Relaxed structures: amorphous B32Cu31Zr19Ta18

A learned potential made each cell by melting and quenching, and DFT then relaxed it at 0 K.

A cell of the glass, with its volume free (B31Cu31Ta18Zr19), relaxed in r2SCAN:
99
Lattice="10.9676 0 0 0 10.9676 0 0 0 10.9676" pbc="T T T"
Zr 3.74 3.414 0.042
Ta 8.079 10.417 0.188
Ta 10.382 2.156 0.257
B 3.808 5.94 0.325
B 8.013 1.79 0.548
B 3.155 10.363 0.914
B 1.373 3.563 1.037
Zr 6.168 7.88 1.144
Cu 8.978 7.867 1.065
Cu 4.374 1.075 1.333
Ta 10.477 4.99 1.265
Cu 7.931 5.639 1.278
Ta 1.684 1.078 1.409
Ta 6.25 3.277 1.403
Cu 0.545 7.468 1.496
B 4.791 5.743 1.746
B 6.034 10.774 1.677
B 9.015 0.816 1.841
B 7.26 1.048 1.94
B 1.926 9.662 1.881
Ta 10.449 9.992 1.865
B 2.603 3.105 2.12
Ta 2.464 5.452 2.109
Ta 8.672 3.067 2.437
B 10.541 1.287 2.48
B 4.522 7.173 2.836
Ta 4.287 9.652 2.822
Cu 4.341 3.853 2.995
Cu 2.26 7.976 3.159
Zr 7.513 9.739 3.26
Cu 3.161 1.749 3.545
Zr 0.649 3.209 3.509
Cu 0.419 6.095 3.505
Zr 6.477 5.774 3.575
Cu 9.182 5.223 3.688
Cu 9.159 7.626 3.691
Ta 5.84 1.262 3.8
B 5.672 8.051 3.893
B 9.938 9.617 3.989
Zr 1.216 10.776 4.039
B 3.841 0.045 4.488
Zr 9.145 1.066 4.461
B 5.627 3.491 4.514
Cu 7.649 3.607 4.92
B 7.18 7.971 4.945
Zr 3.723 6.629 5.103
Zr 0.434 7.937 5.263
B 7.149 0.305 5.436
Cu 3.606 3.559 5.363
Cu 2.865 9.198 5.388
Cu 1.468 5.294 5.477
Cu 9.957 3.901 5.634
B 6.042 6.972 5.789
Zr 5.447 9.766 5.893
Zr 8.889 9.452 6.117
Ta 2.997 1.009 6.222
Cu 5.653 4.909 6.185
Cu 10.952 0.863 6.303
Cu 1.227 3.101 6.295
Zr 8.588 6.243 6.307
Zr 5.911 2.126 6.627
B 7.013 7.984 6.779
Cu 1.283 10.019 7.079
Cu 7.755 4.06 7.404
Cu 2.288 7.315 7.391
B 4.406 0.359 7.755
Ta 3.131 4.61 7.8
Cu 10.782 8.124 7.813
Ta 0.379 5.434 7.855
B 6.567 9.16 7.931
Cu 3.486 9.318 7.88
Ta 7.667 0.181 7.966
Zr 9.847 2.615 8.021
Cu 1.354 1.573 8.092
Zr 5.207 7.108 8.117
Cu 3.804 2.232 8.482
B 7.435 2.371 8.634
B 9.272 5.005 8.595
B 5.321 10.23 8.568
Ta 5.656 4.02 8.867
B 1.501 9.01 8.94
Zr 8.39 8.258 9.033
Cu 7.475 5.917 9.141
Zr 10.44 10.751 9.085
B 1.095 7.337 9.189
B 6.552 9.667 9.582
Zr 2.727 0.175 9.689
Cu 1.363 3.085 9.746
B 3.937 5.496 9.674
B 8.5 1.473 9.777
B 10.484 4.297 9.775
Ta 6.11 1.32 10.144
Cu 9.881 6.299 10.128
Ta 8.202 3.769 10.35
Ta 1.682 5.528 10.372
Cu 10.797 8.535 10.441
Cu 5.828 5.517 10.892
Zr 2.702 8.243 10.927
Cu 4.969 9.914 10.923

A cell of the glass, with its volume free (B33Cu31Ta18Zr19), relaxed in r2SCAN:
101
Lattice="10.9351 0 0 0 10.9351 0 0 0 10.9351" pbc="T T T"
Ta 9.766 10.396 0.263
Ta 8.576 4.732 0.449
B 1.901 2.436 0.547
Cu 3.023 9.997 0.517
Cu 9.09 2.184 0.769
Cu 7.289 9.56 0.846
Ta 0.257 6.002 0.883
B 1.528 4.009 0.969
B 2.985 1.301 1.103
Ta 4.146 3.825 1.099
B 0.871 9.855 1.224
B 6.526 4.766 1.345
B 3.802 6.227 1.319
B 10.614 8.352 1.314
Cu 7.169 6.969 1.355
Cu 6.904 2.693 1.753
B 2.345 5.313 1.801
B 8.934 8.754 1.753
Ta 0.242 1.189 1.947
Zr 5.009 8.456 1.924
Ta 5.057 0.891 2.002
B 5.311 5.744 1.99
Cu 10.572 3.853 2.136
Cu 8.205 0.374 2.261
Zr 1.952 7.851 2.279
Cu 2.472 10.642 2.792
Zr 9.461 6.658 2.92
Cu 8.858 2.535 3.123
Zr 2.33 2.906 3.109
Ta 10.494 9.669 3.229
Cu 6.655 6.219 3.549
Ta 5.454 3.75 3.599
Cu 0.989 5.386 3.612
Zr 3.676 5.982 3.841
B 5.495 10.463 3.848
B 9.652 0.728 3.9
Zr 7.554 9.136 3.88
Cu 4.004 8.964 4.236
Cu 8.042 4.405 4.407
Cu 1.082 0.724 4.534
Ta 4.041 0.922 4.723
Cu 0.528 7.829 4.801
Zr 7.083 1.329 4.868
B 3.589 3.711 4.917
Zr 10.658 2.802 5.01
B 8.252 6.782 4.964
B 9.467 8.036 5.081
Cu 5.721 7.377 5.321
B 1.984 4.288 5.351
B 4.867 2.909 5.663
B 6.373 3.633 5.736
Ta 10.236 5.457 5.69
Cu 1.84 6.294 5.915
Zr 2.142 9.788 5.941
Zr 9.842 10.337 6.094
B 7.567 10.32 6.237
Ta 5.368 9.949 6.262
Cu 7.737 8.267 6.442
Ta 2.681 2.305 6.516
Cu 8.258 3.202 6.482
Cu 3.732 7.755 6.52
Zr 7.305 5.599 6.873
Zr 4.1 5.054 7.043
B 3.847 0.426 7.331
B 6.834 0.463 7.352
B 9.98 3.248 7.457
Cu 0.258 1.44 7.649
Ta 1.061 4.275 7.618
Zr 10.047 7.468 7.567
Zr 5.761 2.508 7.777
Cu 8.704 1.38 7.876
B 9.604 4.91 7.946
Cu 5.719 7.65 7.87
B 2.297 0.494 8.09
Cu 1.938 7.259 8.089
Cu 0.852 9.819 8.166
B 5.385 0.117 8.413
B 3.103 3.416 8.543
B 7.665 7.23 8.623
B 1.842 2.235 8.743
B 3.948 7.058 8.711
Ta 3.556 9.479 8.721
Zr 7.797 9.674 8.671
B 9.97 0.068 8.916
Cu 8.152 3.658 9.002
B 8.518 5.802 9.092
B 10.11 9.267 9.199
Cu 10.825 5.866 9.395
B 4.375 3.818 9.574
Ta 3.817 1.489 9.733
Zr 5.85 5.788 9.994
Zr 10.856 3.142 10.097
Zr 2.565 5.378 10.063
Ta 1.241 0.482 10.237
Cu 6.171 8.243 10.203
Zr 7.254 1.033 10.31
Ta 0.989 8.337 10.344
Cu 6.17 3.277 10.476
Ta 9.011 7.592 10.592
Cu 5.254 10.355 10.586
Cu 3.712 7.741 10.692

A cell of the glass, with its volume free (B31Cu31Ta18Zr19), relaxed in r2SCAN:
99
Lattice="10.9788 0 0 0 10.9788 0 0 0 10.9788" pbc="T T T"
B 2.559 1.236 0.151
Cu 10.927 3.339 0.247
Ta 8.905 9.58 0.301
Ta 0.277 7.852 0.504
Cu 6.434 10.664 0.591
B 10.599 5.692 0.779
Ta 4.14 4.541 0.903
Ta 9.244 1.53 1.005
Ta 7.044 3.894 0.98
Cu 1.502 5.114 0.997
Cu 5.449 1.904 1.083
B 3.391 2.365 1.078
Cu 4.613 9.024 1.089
B 1.848 9.422 1.064
Ta 3.192 0.035 1.975
Zr 6.218 6.923 2.086
Ta 1.202 2.227 2.248
B 10.974 6.344 2.255
Cu 9.112 7.919 2.322
Zr 9.665 4.245 2.438
Zr 2.545 7.636 2.439
B 5.722 4.635 2.639
Zr 0.188 10.312 2.714
Cu 5.861 0.073 2.791
Cu 8.259 10.365 2.826
B 0.105 7.842 2.99
B 7.366 4.727 3.087
B 4.258 5.298 3.114
B 9.993 1.832 3.252
Zr 4.495 2.695 3.32
Cu 2.268 4.475 3.264
Zr 7.546 2.053 3.489
Cu 8.353 6.394 4.094
Zr 4.729 9.095 4.144
B 2.298 9.714 4.107
B 9.544 0.403 4.347
B 0.823 8.579 4.285
B 0.155 1.253 4.354
B 4.843 0.571 4.468
Ta 2.45 1.207 4.559
Cu 0.282 3.343 4.562
Cu 3.422 6.37 4.591
Zr 0.439 6.058 4.676
Ta 5.927 5.421 4.758
Cu 8.526 4.154 4.971
Zr 9.266 8.86 4.987
Cu 6.74 7.911 5.169
Cu 2.368 8.189 5.607
B 4.673 1.73 5.728
Zr 3.519 4.133 5.925
Zr 0.733 10.47 5.91
B 9.446 6.474 5.982
Cu 6.584 3.041 6.06
Zr 6.901 0.189 6.198
Ta 9.438 1.752 6.23
Ta 3.862 10.563 6.372
Cu 7.527 6.037 6.613
Cu 0.119 7.834 6.626
B 5.616 9.194 6.577
B 3.211 1.882 6.734
Cu 9.859 4.593 6.899
Zr 4.594 7.133 6.93
Ta 1.01 2.881 7.03
B 5.683 4.826 6.99
Cu 2.007 6.305 7.273
Cu 7.344 8.571 7.423
B 0.194 0.922 7.76
B 7.612 2.166 7.764
Cu 2.35 9.048 7.944
B 3.054 3.026 8.047
Cu 9.204 6.934 8.028
Ta 5.159 2.172 8.097
B 8.378 0.76 8.204
B 2.176 4.516 8.183
Zr 9.806 9.875 8.18
Ta 2.333 0.791 8.506
Zr 7.528 4.348 8.717
Ta 4.378 4.865 8.881
Cu 0.688 7.825 8.945
Ta 9.891 2.36 8.998
Cu 6.493 6.842 8.968
Zr 4.909 9.547 9.004
Cu 7.374 10.231 9.215
Zr 10.958 5.231 9.333
B 8.175 8.251 9.371
B 9.775 7.943 9.807
B 9.148 0.41 9.929
Cu 2.393 6.222 9.959
Ta 7.178 1.699 10.06
B 5.669 3.528 10.145
Ta 2.213 3.192 10.157
Cu 4.402 0.782 10.318
Cu 2.685 8.626 10.378
B 6.006 5.312 10.518
Cu 4.629 6.995 10.577
Zr 0.576 0.028 10.663
B 8.916 3.643 10.717
Cu 6.645 8.406 10.839
Zr 8.471 6.289 10.964

A cell of the glass, with its volume free (B33Cu31Ta18Zr19), relaxed in r2SCAN:
101
Lattice="10.9488 0 0 0 10.9488 0 0 0 10.9488" pbc="T T T"
Zr 0.114 4.529 0.095
Ta 4.554 8.831 0.061
Zr 2.537 0.269 0.349
Zr 7.499 7.745 0.307
Zr 9.635 1.375 0.426
Cu 10.225 7.113 0.545
B 8.645 3.636 0.624
Cu 9.559 9.666 0.64
B 2.564 7.953 0.733
Cu 0.856 8.948 0.774
Cu 2.563 3.737 1.022
B 5.61 1.154 1.058
Ta 6.589 4.923 1.052
Ta 7.186 10.514 1.262
B 4.76 10.626 1.33
Cu 4.855 2.916 1.437
B 5.367 6.892 1.499
Cu 0.958 2.197 1.656
B 9.81 3.265 1.847
B 3.725 7.395 1.846
Cu 4.105 5.101 2.158
Cu 0.282 10.877 2.296
Zr 1.395 6.35 2.404
B 9.071 0.212 2.509
Zr 7.503 2.314 2.544
Zr 9.125 5.545 2.515
B 6.785 6.903 2.481
B 0.218 4.031 2.566
Cu 3.215 1.488 2.673
B 7.643 8.449 2.696
Ta 5.514 8.817 2.691
Ta 9.852 8.64 2.967
Zr 2.638 9.335 2.978
Cu 5.293 0.464 3.193
Cu 6.447 5.16 3.551
Ta 10.26 2.029 3.737
B 1.522 0.862 3.757
B 0.871 8.107 3.896
Ta 1.952 3.311 4.073
B 10.849 4.587 4.193
Zr 4.091 6.578 4.23
Zr 4.954 3.168 4.29
Zr 7.817 10.538 4.395
Zr 7.333 7.417 4.884
Ta 8.261 4.19 4.961
Ta 0.335 10.049 4.994
B 5.668 0.914 5.116
B 1.97 7.696 5.069
Ta 10.386 6.848 5.2
Cu 5.195 9.412 5.244
B 1.106 1.541 5.413
B 6.869 2.078 5.367
Cu 1.568 5.465 5.413
B 9.337 8.865 5.375
Zr 3.348 0.422 5.533
B 3.411 4.47 5.539
B 10.446 1.05 5.842
B 3.392 8.325 5.892
Cu 5.797 5.407 5.999
Cu 8.658 1.735 6.065
B 5.263 2.091 6.339
B 4.994 7.518 6.317
Zr 10.704 3.495 6.424
B 4.637 3.779 6.61
B 6.183 8.686 6.933
B 10.411 8.657 6.859
Cu 9.341 10.498 6.93
Ta 2.542 2.9 7.024
Cu 8.409 5.827 6.976
Cu 1.518 8.449 7.076
Cu 8.233 8.423 7.191
Zr 6.604 0.2 7.321
Zr 3.129 6.197 7.367
Zr 0.9 0.221 7.62
Zr 7.176 3.48 7.551
Ta 10.674 6.38 7.99
Ta 4.18 9.024 7.968
Ta 6.203 6.661 8.21
Cu 4.981 1.951 8.317
B 0.939 4.347 8.337
Cu 9.281 1.507 8.49
Cu 4.677 4.317 8.551
Cu 3.262 0.418 8.672
B 10.245 4.199 8.803
B 8.364 7.292 8.853
Cu 6.572 9.025 9.103
Ta 10.078 8.668 9.269
Ta 0.847 2.374 9.437
Cu 2.108 9.094 9.511
Cu 2.461 4.515 9.562
B 6.279 4.774 9.693
Cu 8.221 10.635 9.679
B 9.278 3.152 9.755
Ta 8.464 5.322 9.875
Cu 5.425 0.197 10.038
Cu 1.437 6.874 10.148
Cu 3.637 2.459 10.156
Cu 0.285 10.788 10.151
Ta 6.891 2.491 10.367
B 5.053 3.945 10.59
Zr 4.161 6.165 10.556

A cell of the glass, with its volume free (B31Cu31Ta18Zr19), relaxed in r2SCAN:
99
Lattice="10.9608 0 0 0 10.9608 0 0 0 10.9608" pbc="T T T"
Zr 3.142 3.154 0.223
Cu 0.347 6.97 0.241
B 2.551 7.392 0.192
Cu 9.391 8.45 0.349
Cu 0.318 4.085 0.38
Zr 6.936 7.35 0.692
Cu 9.145 5.404 0.872
Ta 6.546 4.113 1.042
B 3.788 0.402 1.338
B 8.235 1.896 1.266
Cu 10.706 1.568 1.357
Ta 6.28 0.508 1.519
Cu 10.482 9.999 1.748
B 4.283 4.568 1.837
Ta 2.247 5.787 1.793
B 5.895 9.245 1.772
B 10.956 5.353 1.925
Zr 1.986 9.089 2.043
Cu 2.17 1.507 2.137
Cu 8.006 9.367 2.131
B 4.42 9.912 2.258
Ta 4.516 7.581 2.435
Cu 1.036 3.547 2.541
B 7.31 2.299 2.64
B 7.803 5.362 2.562
Ta 9.302 3.53 2.685
B 3.038 3.765 2.701
Zr 9.71 7.219 2.736
Ta 8.99 0.581 3.132
Zr 4.934 2.479 3.167
B 7.061 3.852 3.396
B 10.889 1.983 3.502
Cu 3.471 0.186 3.584
Cu 7.186 7.029 3.598
B 2.447 7.185 3.585
Cu 0.813 0.104 3.68
Ta 0.782 5.651 4.219
Zr 6.322 9.689 4.154
B 10.932 3.505 4.341
Zr 4.048 5.35 4.348
Cu 0.791 8.354 4.54
Cu 8.946 9.067 4.513
B 5.418 7.373 4.555
Zr 2.242 2.634 4.839
Zr 3.484 8.963 5.013
Zr 7.336 1.665 5.188
Zr 8.849 4.826 5.168
B 10.152 7.124 5.185
Cu 6.109 3.997 5.273
B 6.333 6.128 5.326
Cu 4.684 0.489 5.611
Cu 10.614 10.295 5.567
Ta 10.16 1.98 5.781
Cu 2.033 0.185 5.869
B 0.489 4.02 5.935
B 2.055 4.773 5.968
Cu 2.509 6.825 5.959
Ta 8.174 7.329 6.354
B 10.224 8.454 6.537
Cu 4.973 7.184 6.578
Cu 4.497 2.599 6.65
Cu 5.837 9.527 6.793
Cu 1.385 8.913 6.956
B 10.217 3.939 7.102
Cu 3.803 4.93 7.077
B 6.459 3.026 7.153
Zr 0.218 6.229 7.161
Ta 6.722 5.247 7.447
B 8.688 0.942 7.473
B 9.044 5.191 7.507
Ta 8.408 9.763 7.474
Zr 0.265 0.289 7.962
Zr 1.943 3.175 8.039
Ta 3.622 10.55 7.963
Ta 6.352 0.913 8.053
Ta 8.485 2.988 8.183
B 3.958 1.698 8.562
Zr 2.952 7.382 8.578
B 4.913 5.808 8.689
Ta 6.108 7.855 8.86
B 1.906 9.547 8.988
Ta 5.297 3.51 9.129
Cu 10.532 4.416 9.142
B 3.476 4.867 9.148
Ta 10.632 8.718 9.072
Zr 8.717 6.401 9.466
B 8.2 8.792 9.605
B 6.368 5.642 9.768
Cu 0.129 2.174 9.894
Cu 1.704 5.404 9.918
Cu 6.642 10.164 10.078
Cu 4.671 0.909 10.316
Zr 9.127 0.157 10.406
Cu 6.987 1.862 10.413
B 1.711 8.681 10.464
Zr 1.682 0.243 10.691
Cu 9.024 3.164 10.799
Zr 4.195 9.222 10.82
Ta 4.405 5.974 10.91

A cell of the glass, with its volume free (B33Cu31Ta18Zr19), relaxed in r2SCAN:
101
Lattice="10.9859 0 0 0 10.9859 0 0 0 10.9859" pbc="T T T"
B 6.274 0.294 0.054
B 8.165 6.209 0.061
Ta 0.461 8.309 0.101
Cu 2.965 1.69 0.172
Cu 10.105 5.754 0.181
B 7.129 4.813 0.279
B 4.109 7.069 0.299
B 4.351 5.231 0.504
B 0.94 1.111 0.675
Zr 1.911 5.877 0.711
Ta 5.049 9.359 0.895
B 10.691 10.484 0.883
B 3.068 8.031 1.191
B 7.21 3.461 1.347
Zr 8.68 8.416 1.282
Ta 2.167 10.239 1.321
B 5.723 4.456 1.479
Ta 5.568 1.704 1.708
Ta 3.497 3.509 2.035
Ta 9.562 3.978 1.969
Cu 7.195 10.632 1.952
B 9.354 10.758 2.041
B 2.054 1.553 2.087
B 1.676 7.912 2.126
Ta 7.617 5.903 2.261
Cu 8.127 1.855 2.395
Cu 10.805 6.684 2.396
Ta 10.784 1.435 2.633
Zr 4.546 6.385 2.57
Cu 6.469 8.327 2.837
Cu 3.676 0.342 3.072
Cu 1.233 4.615 3.081
Zr 0.089 9.346 3.144
Cu 3.473 8.763 3.186
B 1.635 0.195 3.376
B 6.745 1.272 3.772
Zr 6.492 3.993 3.907
Cu 9.001 7.898 3.906
Cu 1.728 7.043 3.967
B 10.812 3.433 4.054
Cu 4.884 1.974 4.28
Ta 9.513 5.427 4.283
Ta 2.035 2.202 4.378
Zr 8.673 10.767 4.37
Cu 8.781 2.73 4.493
B 0.537 0.26 4.65
Zr 5.457 10.107 4.68
Cu 3.796 4.152 4.828
Zr 6.973 7.112 5.285
Ta 3.994 6.806 5.375
Zr 2.351 9.783 5.425
Cu 10.634 1.792 5.562
Cu 10.902 7.859 5.555
Zr 1.178 4.994 5.827
B 5.499 5.193 5.93
B 1.9 7.415 6.082
Ta 7.025 1.603 6.194
B 5.534 3.423 6.162
B 7.206 10.162 6.199
Cu 9.798 3.91 6.334
B 2.508 3.076 6.494
Cu 10.701 10.377 6.461
Ta 4.074 1.486 6.584
Cu 8.856 8.762 6.628
Cu 9.361 6.402 6.79
Cu 1.521 0.941 6.941
B 8.569 10.888 6.929
B 4.233 10.204 6.993
B 5.76 10.916 6.99
Zr 7.377 4.535 7.286
B 2.473 6.317 7.275
B 5.761 6.444 7.335
Ta 3.991 4.515 7.537
Ta 3.809 8.045 7.553
Cu 0.79 3.126 7.745
B 7.468 6.879 7.729
B 5.716 2.813 7.772
B 2.705 10.207 7.886
Zr 6.466 8.936 8.044
Zr 9.514 1.886 8.073
Ta 0.944 8.039 8.102
B 7.283 2.534 8.5
Cu 10.165 4.913 8.575
Cu 9.36 10.139 8.635
Cu 2.751 2.288 8.725
Cu 7.176 0.53 8.789
Cu 1.55 5.229 8.77
Zr 4.533 0.23 9.342
Ta 9.073 7.49 9.323
Zr 0.902 0.058 9.548
Cu 3.601 6.202 9.469
B 0.186 6.505 9.648
Cu 8.463 3.785 10.013
Zr 6.138 6.659 9.999
Ta 2.989 8.807 9.968
Zr 5.634 3.219 10.189
Cu 3.079 3.988 10.302
Cu 7.378 9.657 10.397
B 9.834 9.744 10.493
Zr 0.411 3.184 10.584
Zr 8.862 1.043 10.951
